Relaxed structures from a DFT study of interstitial H near the interface of amorphous HfO2 on monolayer WSe2

They can include metastable forms and reference structures, such as a clean host or a free molecule. Learned potentials proposed many of the starting structures, and made any amorphous part.

A periodic cell (H9Hf50O104Se32W16, charge +1), relaxed in HSE06+D3(BJ):
211
Lattice="13.1978 0 0 0 11.4296 0 0 0 20.1295" pbc="T T T"
Se 7.011 3.534 1.546
Se 8.681 6.422 1.541
Se 2.057 0.673 1.624
Se 5.351 0.707 1.613
Se 8.695 0.685 1.554
Se 11.991 0.685 1.59
Se 0.424 3.535 1.584
Se 3.69 3.515 1.613
Se 10.358 3.531 1.554
Se 2.057 6.408 1.606
Se 5.324 6.4 1.572
Se 11.994 6.396 1.572
Se 0.428 9.26 1.597
Se 3.685 9.299 1.619
Se 7.04 9.288 1.572
Se 10.348 9.271 1.573
W 5.373 2.616 3.243
W 8.688 2.596 3.192
W 11.973 2.589 3.24
W 0.407 5.439 3.241
W 3.698 5.434 3.236
W 10.332 5.445 3.194
W 7.026 5.452 3.177
W 5.366 8.332 3.202
W 8.686 8.321 3.206
W 11.975 8.296 3.234
W 7.045 11.187 3.222
W 10.331 11.171 3.231
W 2.05 2.578 3.265
W 2.068 8.314 3.262
W 0.416 11.154 3.27
W 3.715 11.175 3.281
Se 7.063 3.568 4.839
Se 5.382 6.412 4.818
Se 8.674 6.398 4.826
Se 2.057 0.68 4.932
Se 5.41 0.719 4.906
Se 8.688 0.711 4.873
Se 11.959 0.691 4.905
Se 0.399 3.55 4.906
Se 3.699 3.54 4.893
Se 10.31 3.558 4.863
Se 2.046 6.394 4.881
Se 11.95 6.391 4.887
Se 0.409 9.243 4.913
Se 3.74 9.251 4.905
Se 7.029 9.267 4.856
Se 10.322 9.259 4.881
H 3.041 5.795 6.93
H 6.106 6.432 6.999
O 5.409 3.429 7.267
H 8.58 7.022 7.29
H 0.385 0.316 7.548
O 3.591 6.075 7.67
O 0.162 10.822 7.734
O 0.924 2.09 7.759
O 10.955 2.483 7.821
O 6.293 6.157 7.906
O 8.445 7.689 7.974
Hf 5.952 1.717 8.063
H 5.269 8.674 8.054
O 2.994 9.317 8.149
O 3.974 0.986 8.25
O 7.95 1.306 8.419
O 13.085 5.022 8.491
O 1.006 7.662 8.527
Hf 12.656 3.152 8.607
Hf 4.994 4.682 8.745
O 11.919 8.641 8.894
O 10.673 6.39 9.031
Hf 2.93 7.479 9.039
O 5.26 8.56 9.013
O 5.963 11.185 8.973
Hf 2.366 1.933 9.069
O 3.151 3.839 9.198
Hf 0.562 9.618 9.168
Hf 9.87 1.976 9.322
Hf 10.011 8.269 9.303
Hf 3.988 10.587 9.278
Hf 12.702 6.657 9.543
Hf 6.98 7.304 9.505
O 8.764 3.707 9.609
O 5.806 2.866 9.685
O 9.834 11.162 9.705
O 8.118 9.158 9.848
O 2.083 11.422 9.805
Hf 7.772 11.188 9.867
O 4.277 6.291 10.097
O 0.793 2.866 10.23
O 11.671 1.313 10.293
O 11.305 3.63 10.318
O 6.526 5.352 10.251
Hf 9.931 5.135 10.591
O 1.736 6.201 10.587
O 2.265 9.024 10.552
O 8.779 6.989 10.694
O 13.011 10.569 10.934
Hf 7.265 3.322 11.036
O 8.354 1.414 11.059
O 3.156 2.114 11.119
Hf 2.281 4.277 11.062
O 13.144 7.998 11.138
O 10.491 8.947 11.217
O 4.293 10.731 11.332
O 11.568 6.065 11.375
Hf 11.101 11.094 11.354
O 6.35 7.866 11.486
O 7.072 10.479 11.69
Hf 12.575 2.595 11.813
Hf 5.224 6.083 11.896
Hf 1.654 10.998 11.851
O 8.809 4.361 12.095
Hf 1.746 7.722 12.096
Hf 8.45 8.748 12.07
O 6.269 1.883 12.28
O 3.738 4.743 12.321
Hf 4.37 1.265 12.411
O 0.809 4.168 12.395
O 3.822 7.82 12.462
O 6.271 4.409 12.583
Hf 11.712 7.639 12.649
Hf 5.281 9.362 12.623
O 0.729 1.218 12.661
O 11.24 1.201 12.768
O 9.368 10.643 12.871
Hf 7.625 0.517 13.118
O 1.356 9.464 13.141
O 2.926 0.168 13.336
O 11.713 3.684 13.317
O 0.458 6.977 13.496
O 9.748 8.054 13.506
O 5.583 11.285 13.614
O 7.137 8.896 13.668
O 11.936 9.474 13.694
O 8.547 2.252 13.76
O 3.68 2.49 13.94
Hf 7.858 4.236 13.937
O 5.258 6.336 14.041
Hf 13.158 5.009 14.121
O 7.992 6.23 14.113
O 11.424 6.196 14.137
Hf 10.505 2.379 14.278
Hf 4.353 4.345 14.398
Hf 1.868 1.549 14.465
O 2.773 5.559 14.613
O 4.818 8.995 14.643
O 0.632 3.094 14.833
Hf 10.262 10.012 14.788
O 6.284 3.896 15.11
O 9.6 4.246 15.142
Hf 6.645 7.543 15.108
Hf 0.353 9.417 15.091
O 7.672 11.358 15.098
Hf 9.75 6.492 15.179
O 10.192 0.634 15.311
Hf 3.52 7.269 15.267
O 1.239 11.247 15.441
Hf 5.623 10.744 15.571
O 2.071 8.574 15.755
O 10.188 8.345 15.954
O 11.936 10.332 16.019
O 11.479 2.584 16.117
O 13.128 5.174 16.133
O 5.211 7.07 16.414
O 2.284 2.083 16.457
O 4.257 3.941 16.501
O 7.967 6.866 16.455
O 6.67 9.359 16.602
O 6.079 1.135 16.654
O 12.931 8.013 16.798
O 4.019 11.086 16.819
Hf 8.303 0.769 16.936
O 8.14 2.846 16.883
Hf 0.227 3.216 16.905
Hf 6.214 3.4 17.097
O 10.198 5.818 17.094
O 2.971 6.599 17.095
Hf 11.391 0.571 17.155
O 9.606 10.597 17.169
Hf 10.091 3.715 17.29
Hf 1.95 0.167 17.411
O 0.081 1.192 17.593
Hf 1.69 8.014 17.828
Hf 10.755 8.912 17.831
Hf 12.385 6.136 17.886
O 9.961 1.672 18.008
Hf 3.223 3.127 18.062
O 6.457 5.149 18.059
O 11.908 4.106 18.164
O 1.432 3.782 18.34
Hf 8.16 6.433 18.339
Hf 4.74 6.494 18.251
O 1.381 9.96 18.282
Hf 5.09 0.513 18.43
O 7.314 0.051 18.544
O 8.859 8.378 18.63
Hf 7.069 9.438 18.568
O 5.23 2.583 18.665
O 11.746 10.534 18.704
O 3.119 1.15 18.776
O 8.999 4.579 18.944
O 0.8 6.63 18.869
O 11.272 7.401 18.918
O 6.464 7.5 18.923
O 3.609 8.1 18.94
H 12.691 10.399 18.889
O 3.639 4.968 19.136
H 2.72 5.278 19.232
H 4.107 8.928 19.165
O 5.262 10.103 19.174
H 8.493 4.005 19.527

A periodic cell (H9Hf50O104Se32W16, net moment 1 μB), relaxed in HSE06+D3(BJ):
211
Lattice="13.1978 0 0 0 11.4296 0 0 0 20.1295" pbc="T T T"
Se 2.023 0.68 1.647
Se 5.326 0.712 1.635
Se 8.67 0.691 1.588
Se 11.957 0.694 1.626
Se 0.392 3.546 1.611
Se 3.661 3.522 1.629
Se 6.985 3.545 1.568
Se 10.329 3.545 1.586
Se 2.024 6.42 1.623
Se 5.298 6.413 1.592
Se 8.656 6.436 1.577
Se 11.962 6.414 1.607
Se 0.391 9.269 1.631
Se 3.656 9.307 1.638
Se 7.017 9.292 1.602
Se 10.318 9.281 1.626
W 8.657 2.608 3.22
W 6.995 5.461 3.202
W 10.303 5.456 3.23
W 5.335 8.343 3.225
W 2.023 2.588 3.286
W 5.344 2.626 3.262
W 11.944 2.6 3.272
W 3.663 5.445 3.251
W 0.381 5.452 3.266
W 2.04 8.321 3.285
W 8.65 8.327 3.253
W 11.951 8.303 3.281
W 0.387 11.165 3.303
W 3.684 11.182 3.301
W 7.016 11.193 3.251
W 10.302 11.189 3.277
Se 5.34 6.419 4.833
Se 5.376 0.729 4.924
Se 8.647 0.729 4.908
Se 11.939 0.71 4.944
Se 0.379 3.561 4.931
Se 3.673 3.554 4.913
Se 7.028 3.579 4.862
Se 10.279 3.566 4.896
Se 2.024 6.402 4.909
Se 8.637 6.395 4.863
Se 11.928 6.39 4.925
Se 0.395 9.254 4.949
Se 3.708 9.261 4.931
Se 6.987 9.278 4.893
Se 10.291 9.27 4.92
Se 2.035 0.693 4.957
H 5.749 6.647 7.06
H 10.136 9.2 7.072
O 5.417 3.436 7.261
H 2.737 5.656 7.261
H 8.426 6.889 7.357
H 0.359 0.364 7.551
O 3.487 6.072 7.695
O 0.133 10.863 7.699
O 0.929 2.099 7.775
O 10.968 2.504 7.822
O 6.068 6.295 7.899
O 8.339 7.59 8.009
Hf 5.938 1.728 8.082
O 2.792 9.401 8.19
O 3.997 0.972 8.271
O 7.945 1.353 8.431
O 13.077 5.051 8.479
Hf 12.669 3.181 8.621
O 1.044 7.665 8.556
Hf 4.96 4.697 8.737
O 11.958 8.633 8.91
O 6.008 11.152 8.912
O 10.668 6.414 9.005
Hf 2.376 1.896 9.088
Hf 2.998 7.533 9.106
Hf 0.653 9.649 9.098
O 3.135 3.814 9.161
Hf 9.995 8.29 9.214
Hf 9.898 2.023 9.343
O 4.989 8.553 9.296
Hf 4.063 10.487 9.275
Hf 6.801 7.457 9.475
O 8.748 3.743 9.592
Hf 12.716 6.703 9.553
O 5.786 2.89 9.694
O 9.844 11.218 9.7
O 8.084 9.189 9.786
Hf 7.789 11.217 9.846
O 2.089 11.407 9.819
O 0.806 2.907 10.238
O 6.481 5.435 10.194
O 4.125 6.115 10.19
O 11.708 1.337 10.286
O 11.273 3.645 10.314
Hf 9.888 5.203 10.562
O 1.658 6.224 10.621
O 2.245 9.038 10.624
O 8.758 7.034 10.701
O 13.025 10.572 10.915
Hf 7.272 3.331 11.013
Hf 2.316 4.327 11.033
O 8.352 1.446 11.063
O 3.161 2.133 11.121
O 13.116 8.005 11.194
O 10.464 8.979 11.172
O 4.308 10.764 11.333
Hf 11.125 11.095 11.329
O 11.536 6.072 11.373
O 6.364 7.841 11.557
O 7.081 10.483 11.667
Hf 12.594 2.62 11.807
Hf 1.647 10.978 11.835
Hf 5.218 6.065 11.898
Hf 8.449 8.733 12.032
O 8.812 4.362 12.088
Hf 1.717 7.72 12.125
O 6.268 1.893 12.279
Hf 4.367 1.268 12.401
O 0.836 4.196 12.397
O 3.737 4.705 12.377
O 6.293 4.421 12.544
O 3.81 7.807 12.477
Hf 11.688 7.639 12.643
Hf 5.275 9.361 12.596
O 0.73 1.229 12.661
O 11.242 1.213 12.753
O 9.373 10.66 12.869
Hf 7.627 0.516 13.1
O 1.341 9.473 13.172
O 2.922 0.163 13.328
O 11.736 3.687 13.333
O 9.734 8.055 13.49
O 0.435 7.016 13.559
O 5.591 11.284 13.602
O 7.141 8.918 13.674
O 11.915 9.488 13.682
O 8.551 2.248 13.764
Hf 7.851 4.226 13.917
O 3.68 2.468 13.967
Hf 13.175 5.016 14.125
O 7.982 6.221 14.104
O 11.414 6.187 14.138
O 5.243 6.313 14.06
Hf 10.511 2.375 14.261
Hf 4.314 4.34 14.411
Hf 1.863 1.536 14.451
O 2.74 5.572 14.63
O 4.812 8.996 14.629
O 0.653 3.105 14.844
Hf 10.244 10.015 14.761
O 6.263 3.873 15.087
O 9.591 4.244 15.141
Hf 6.635 7.543 15.078
Hf 0.342 9.408 15.072
O 7.678 11.361 15.094
Hf 9.74 6.49 15.163
O 10.196 0.635 15.311
Hf 3.512 7.279 15.263
O 1.228 11.24 15.442
Hf 5.628 10.741 15.55
O 2.052 8.571 15.773
O 10.169 8.346 15.934
O 11.922 10.316 16.02
O 11.483 2.584 16.111
O 13.125 5.175 16.146
O 7.952 6.872 16.438
O 5.203 7.103 16.414
O 2.28 2.075 16.468
O 4.243 3.949 16.517
O 6.076 1.132 16.643
O 6.671 9.366 16.596
O 12.898 8.013 16.826
O 4.02 11.078 16.81
Hf 8.303 0.765 16.928
O 8.133 2.845 16.887
Hf 0.227 3.213 16.903
Hf 11.389 0.566 17.146
Hf 6.203 3.392 17.078
O 10.18 5.823 17.093
O 2.969 6.603 17.1
O 9.606 10.598 17.184
Hf 10.086 3.712 17.275
Hf 1.946 0.158 17.404
O 0.077 1.185 17.595
Hf 1.683 8.009 17.836
Hf 10.783 8.908 17.799
Hf 12.373 6.13 17.896
O 9.961 1.675 18
O 6.454 5.144 18.04
Hf 3.217 3.115 18.07
O 11.895 4.102 18.166
Hf 4.742 6.49 18.239
Hf 8.166 6.434 18.312
O 1.385 9.956 18.299
Hf 5.088 0.5 18.415
O 1.426 3.77 18.354
O 7.311 0.05 18.538
Hf 7.078 9.433 18.548
O 8.862 8.371 18.616
O 5.229 2.571 18.657
O 11.749 10.531 18.704
O 3.119 1.133 18.78
O 8.997 4.581 18.943
O 0.794 6.623 18.878
O 11.263 7.403 18.923
O 6.466 7.496 18.919
H 12.696 10.399 18.883
O 3.605 8.089 18.956
O 3.641 4.964 19.14
H 2.722 5.276 19.23
H 4.105 8.915 19.174
O 5.271 10.098 19.179
H 8.471 4.004 19.505

A periodic cell (H9Hf50O104Se32W16, net moment 1 μB), relaxed in HSE06+D3(BJ):
211
Lattice="13.1978 0 0 0 11.4296 0 0 0 20.1295" pbc="T T T"
Se 5.279 6.368 1.544
Se 2.015 0.666 1.633
Se 5.322 0.693 1.634
Se 8.643 0.671 1.578
Se 11.943 0.679 1.599
Se 0.38 3.525 1.591
Se 3.648 3.495 1.614
Se 6.971 3.531 1.556
Se 10.316 3.53 1.566
Se 2.009 6.397 1.601
Se 8.641 6.432 1.568
Se 11.946 6.39 1.578
Se 0.373 9.257 1.595
Se 3.614 9.306 1.591
Se 6.997 9.28 1.607
Se 10.29 9.263 1.598
W 5.277 8.303 3.136
W 8.647 2.598 3.201
W 11.931 2.582 3.25
W 0.364 5.433 3.243
W 3.653 5.422 3.225
W 10.291 5.444 3.211
W 6.983 5.454 3.186
W 11.938 8.288 3.24
W 10.292 11.169 3.25
W 2.008 2.571 3.272
W 5.332 2.609 3.253
W 2.018 8.308 3.252
W 8.64 8.325 3.257
W 0.371 11.146 3.276
W 3.677 11.164 3.288
W 7.007 11.174 3.267
Se 7.019 3.571 4.847
Se 5.326 6.423 4.801
Se 2.017 0.67 4.937
Se 5.355 0.718 4.923
Se 8.656 0.726 4.89
Se 11.924 0.688 4.919
Se 0.361 3.545 4.913
Se 3.658 3.542 4.899
Se 10.271 3.553 4.875
Se 2.01 6.387 4.877
Se 8.627 6.379 4.85
Se 11.916 6.385 4.898
Se 0.375 9.234 4.918
Se 3.705 9.23 4.892
Se 10.307 9.255 4.899
Se 7.074 9.317 5.019
H 8.089 9.91 6.042
H 5.806 6.648 7.045
H 2.829 5.736 7.13
O 5.425 3.432 7.262
H 8.479 7.013 7.328
H 0.356 0.35 7.544
O 3.521 6.095 7.693
O 0.125 10.854 7.707
O 0.933 2.089 7.773
O 10.968 2.5 7.825
O 6.122 6.301 7.889
O 8.385 7.711 7.986
Hf 5.941 1.727 8.087
O 2.802 9.388 8.195
O 4.007 0.964 8.281
O 7.948 1.347 8.444
O 13.077 5.044 8.482
Hf 12.676 3.171 8.615
O 1.031 7.669 8.554
Hf 4.974 4.706 8.726
O 11.922 8.626 8.91
O 6.014 11.141 8.921
O 10.662 6.384 9.025
Hf 2.38 1.893 9.088
Hf 2.985 7.525 9.107
Hf 0.64 9.645 9.108
O 3.151 3.803 9.151
Hf 9.902 2.014 9.342
Hf 9.992 8.246 9.309
O 4.997 8.535 9.312
Hf 4.062 10.481 9.28
Hf 6.81 7.474 9.477
O 8.754 3.733 9.605
Hf 12.722 6.689 9.558
O 5.799 2.902 9.695
O 9.844 11.209 9.71
O 8.093 9.188 9.838
O 2.088 11.4 9.816
Hf 7.788 11.219 9.869
O 0.815 2.908 10.232
O 6.476 5.466 10.188
O 4.091 6.079 10.196
O 11.714 1.331 10.282
O 11.284 3.637 10.32
Hf 9.906 5.175 10.586
O 1.636 6.225 10.613
O 2.239 9.034 10.624
O 8.78 7.028 10.715
O 13.024 10.57 10.919
Hf 7.277 3.32 11.023
Hf 2.333 4.337 11.018
O 8.352 1.441 11.077
O 3.165 2.127 11.12
O 13.111 8.009 11.194
O 10.471 8.975 11.216
O 4.296 10.758 11.34
Hf 11.13 11.102 11.338
O 11.546 6.071 11.386
O 6.372 7.84 11.567
O 7.066 10.487 11.686
Hf 12.608 2.62 11.808
Hf 1.654 10.973 11.837
Hf 5.214 6.065 11.895
O 8.819 4.349 12.103
Hf 1.711 7.721 12.127
Hf 8.439 8.741 12.067
O 6.264 1.892 12.287
Hf 4.362 1.269 12.411
O 0.848 4.197 12.39
O 3.739 4.697 12.382
O 6.302 4.427 12.534
O 3.81 7.804 12.466
Hf 5.268 9.361 12.603
O 0.731 1.223 12.66
O 11.24 1.217 12.748
Hf 11.69 7.64 12.659
O 9.36 10.655 12.884
Hf 7.619 0.515 13.12
O 1.342 9.469 13.173
O 2.919 0.16 13.335
O 11.742 3.687 13.329
O 9.73 8.054 13.514
O 0.432 7.019 13.562
O 5.581 11.284 13.614
O 7.134 8.923 13.693
O 11.915 9.487 13.698
O 8.545 2.247 13.775
Hf 7.842 4.225 13.927
O 3.673 2.466 13.973
Hf 13.181 5.014 14.121
O 7.976 6.22 14.111
O 11.414 6.184 14.145
O 5.235 6.308 14.061
Hf 10.509 2.379 14.26
Hf 4.296 4.342 14.417
Hf 1.857 1.531 14.457
O 2.721 5.575 14.624
O 4.804 8.991 14.632
O 0.648 3.1 14.84
Hf 10.242 10.011 14.779
O 6.247 3.87 15.084
O 9.588 4.245 15.142
Hf 6.628 7.537 15.088
Hf 0.338 9.399 15.088
O 7.667 11.364 15.107
Hf 9.737 6.488 15.169
O 10.207 0.633 15.299
Hf 3.506 7.277 15.268
O 1.22 11.239 15.448
Hf 5.617 10.737 15.561
O 2.067 8.584 15.775
O 10.174 8.339 15.951
O 11.919 10.307 16.04
O 11.476 2.586 16.111
O 13.125 5.17 16.14
O 7.948 6.872 16.445
O 5.197 7.094 16.418
O 2.271 2.075 16.471
O 4.23 3.952 16.521
O 6.658 9.363 16.608
O 6.063 1.134 16.65
O 12.926 8.001 16.802
O 4.01 11.078 16.817
Hf 8.288 0.771 16.938
O 8.121 2.85 16.885
Hf 0.22 3.213 16.902
Hf 11.381 0.57 17.143
Hf 6.191 3.392 17.079
O 10.175 5.821 17.097
O 2.961 6.596 17.098
O 9.591 10.601 17.167
Hf 10.079 3.715 17.277
Hf 1.936 0.157 17.41
O 0.067 1.185 17.596
Hf 1.682 8.01 17.834
Hf 10.754 8.917 17.817
Hf 12.374 6.135 17.884
O 9.95 1.675 17.997
O 6.446 5.143 18.041
Hf 3.205 3.116 18.076
O 11.891 4.106 18.161
Hf 4.733 6.484 18.244
Hf 8.154 6.432 18.321
O 1.375 9.955 18.299
Hf 5.077 0.503 18.424
O 1.414 3.769 18.356
O 7.3 0.052 18.544
O 8.852 8.374 18.623
Hf 7.063 9.434 18.564
O 5.219 2.575 18.66
O 11.722 10.543 18.713
O 3.109 1.134 18.784
O 8.988 4.579 18.943
O 0.788 6.622 18.873
O 11.267 7.41 18.913
O 6.457 7.494 18.922
O 3.605 8.091 18.945
H 12.665 10.411 18.905
O 3.623 4.963 19.139
H 2.706 5.277 19.23
H 4.104 8.918 19.165
O 5.257 10.098 19.182
H 8.467 4.003 19.51

A periodic cell (H9Hf50O104Se32W16, charge -1), relaxed in HSE06+D3(BJ):
211
Lattice="13.1978 0 0 0 11.4296 0 0 0 20.1295" pbc="T T T"
Se 8.681 0.663 1.548
Se 7 3.515 1.542
Se 10.345 3.51 1.549
Se 8.668 6.403 1.536
Se 2.045 0.654 1.618
Se 5.34 0.686 1.608
Se 11.979 0.666 1.584
Se 0.412 3.514 1.58
Se 3.678 3.494 1.606
Se 2.046 6.389 1.594
Se 5.313 6.382 1.566
Se 11.981 6.372 1.562
Se 0.418 9.243 1.587
Se 3.674 9.28 1.614
Se 7.029 9.268 1.566
Se 10.334 9.252 1.556
W 5.361 2.596 3.237
W 8.676 2.575 3.187
W 11.96 2.568 3.235
W 0.399 5.423 3.231
W 3.682 5.416 3.227
W 7.013 5.433 3.172
W 10.318 5.425 3.188
W 5.354 8.312 3.196
W 8.678 8.303 3.198
W 11.961 8.278 3.215
W 10.32 11.146 3.222
W 7.033 11.165 3.217
W 2.04 2.558 3.26
W 2.055 8.291 3.253
W 0.404 11.135 3.264
W 3.701 11.155 3.276
Se 7.051 3.549 4.835
Se 5.362 6.391 4.809
Se 8.661 6.382 4.824
Se 2.045 0.661 4.928
Se 5.397 0.697 4.898
Se 8.677 0.687 4.869
Se 11.945 0.668 4.901
Se 0.389 3.533 4.899
Se 3.69 3.525 4.889
Se 10.297 3.537 4.86
Se 2.037 6.374 4.881
Se 11.939 6.375 4.875
Se 0.393 9.22 4.904
Se 3.725 9.23 4.902
Se 7.022 9.245 4.854
Se 10.317 9.235 4.868
H 5.681 6.687 7.076
O 5.43 3.437 7.262
H 2.671 5.633 7.333
H 0.375 0.375 7.538
H 8.43 6.72 7.463
O 3.449 6.062 7.701
H 9.742 9.539 7.7
O 0.169 10.868 7.675
O 0.925 2.112 7.784
O 10.965 2.505 7.854
O 5.999 6.322 7.908
Hf 5.946 1.73 8.096
O 8.332 7.427 8.102
O 2.798 9.401 8.19
O 3.998 0.98 8.272
O 7.948 1.36 8.446
O 13.077 5.062 8.487
Hf 12.667 3.195 8.638
O 1.053 7.664 8.563
Hf 4.945 4.696 8.73
O 11.997 8.64 8.923
O 6.009 11.148 8.904
O 10.671 6.433 8.999
Hf 2.374 1.899 9.092
Hf 2.993 7.536 9.119
Hf 9.999 8.382 9.145
Hf 0.654 9.654 9.086
O 3.126 3.814 9.156
O 4.971 8.551 9.322
Hf 4.066 10.487 9.274
Hf 9.912 2.039 9.391
Hf 6.801 7.44 9.498
O 8.742 3.76 9.598
Hf 12.689 6.724 9.557
O 5.772 2.891 9.702
O 8.063 9.166 9.821
Hf 7.805 11.202 9.829
O 9.851 11.273 9.806
O 2.097 11.411 9.816
O 0.813 2.928 10.25
O 6.458 5.432 10.19
O 4.09 6.086 10.209
O 11.737 1.354 10.321
O 11.264 3.657 10.332
Hf 9.869 5.255 10.542
O 1.647 6.239 10.641
O 2.241 9.043 10.632
O 8.712 7.006 10.8
O 13.041 10.578 10.913
Hf 7.266 3.345 11.014
Hf 2.318 4.351 11.029
O 8.307 1.463 11.072
O 3.16 2.134 11.123
O 13.103 8.012 11.213
O 10.456 9.005 11.186
O 4.303 10.772 11.336
O 11.522 6.082 11.384
Hf 11.142 11.096 11.374
O 6.328 7.843 11.575
O 7.082 10.496 11.664
Hf 12.594 2.643 11.817
Hf 1.653 10.988 11.826
Hf 5.202 6.069 11.905
Hf 8.448 8.728 12.024
O 8.813 4.348 12.091
Hf 1.699 7.731 12.134
O 6.255 1.927 12.316
Hf 4.366 1.276 12.405
O 0.838 4.224 12.405
O 3.732 4.695 12.391
O 6.294 4.447 12.549
O 3.788 7.809 12.505
Hf 11.666 7.656 12.639
Hf 5.268 9.366 12.596
O 0.735 1.243 12.663
O 11.253 1.228 12.784
O 9.375 10.689 12.894
Hf 7.622 0.53 13.09
O 1.336 9.493 13.175
O 2.923 0.169 13.334
O 11.737 3.703 13.352
O 9.73 8.082 13.514
O 0.426 7.049 13.59
O 5.592 11.289 13.601
O 7.134 8.927 13.674
O 11.907 9.52 13.67
O 8.553 2.252 13.785
Hf 7.858 4.235 13.908
O 3.677 2.47 13.978
Hf 13.173 5.035 14.128
O 7.986 6.23 14.108
O 11.409 6.202 14.143
O 5.239 6.319 14.067
Hf 10.51 2.386 14.273
Hf 1.86 1.542 14.447
Hf 4.313 4.343 14.414
O 2.738 5.575 14.634
O 4.809 9.005 14.632
O 0.658 3.12 14.847
Hf 10.236 10.027 14.759
O 6.265 3.881 15.087
Hf 6.636 7.55 15.075
Hf 0.337 9.414 15.061
O 7.677 11.364 15.096
O 9.591 4.257 15.153
Hf 9.739 6.504 15.168
O 10.178 0.649 15.34
Hf 3.511 7.287 15.252
O 1.226 11.247 15.443
Hf 5.635 10.747 15.545
O 2.049 8.58 15.769
O 10.168 8.36 15.944
O 11.92 10.331 16.015
O 11.489 2.59 16.119
O 13.123 5.185 16.152
O 7.949 6.88 16.44
O 5.2 7.114 16.41
O 2.277 2.083 16.471
O 4.243 3.954 16.519
O 6.076 1.143 16.638
O 6.676 9.368 16.592
O 12.894 8.022 16.829
O 4.023 11.087 16.806
Hf 8.31 0.774 16.92
O 8.136 2.85 16.891
Hf 0.231 3.221 16.903
Hf 6.205 3.396 17.072
O 10.178 5.836 17.103
O 2.966 6.61 17.092
Hf 11.39 0.573 17.157
O 9.607 10.607 17.215
Hf 10.088 3.721 17.279
Hf 1.95 0.164 17.399
O 0.081 1.193 17.599
Hf 1.684 8.018 17.827
Hf 10.785 8.916 17.803
Hf 12.373 6.139 17.9
O 9.967 1.689 18.01
O 6.452 5.149 18.037
Hf 3.218 3.119 18.071
O 11.897 4.112 18.171
Hf 4.742 6.497 18.231
Hf 8.165 6.437 18.313
O 1.389 9.963 18.297
Hf 5.093 0.506 18.41
O 1.428 3.777 18.356
O 7.307 0.057 18.531
Hf 7.085 9.439 18.544
O 8.864 8.371 18.617
O 5.231 2.577 18.655
O 11.768 10.533 18.703
O 3.123 1.138 18.777
O 8.993 4.58 18.94
O 0.799 6.63 18.874
O 11.268 7.414 18.93
O 6.464 7.503 18.91
O 3.606 8.098 18.944
H 12.717 10.399 18.868
O 3.639 4.972 19.133
H 2.721 5.283 19.221
H 4.111 8.924 19.158
O 5.271 10.099 19.164
H 8.467 4.003 19.501
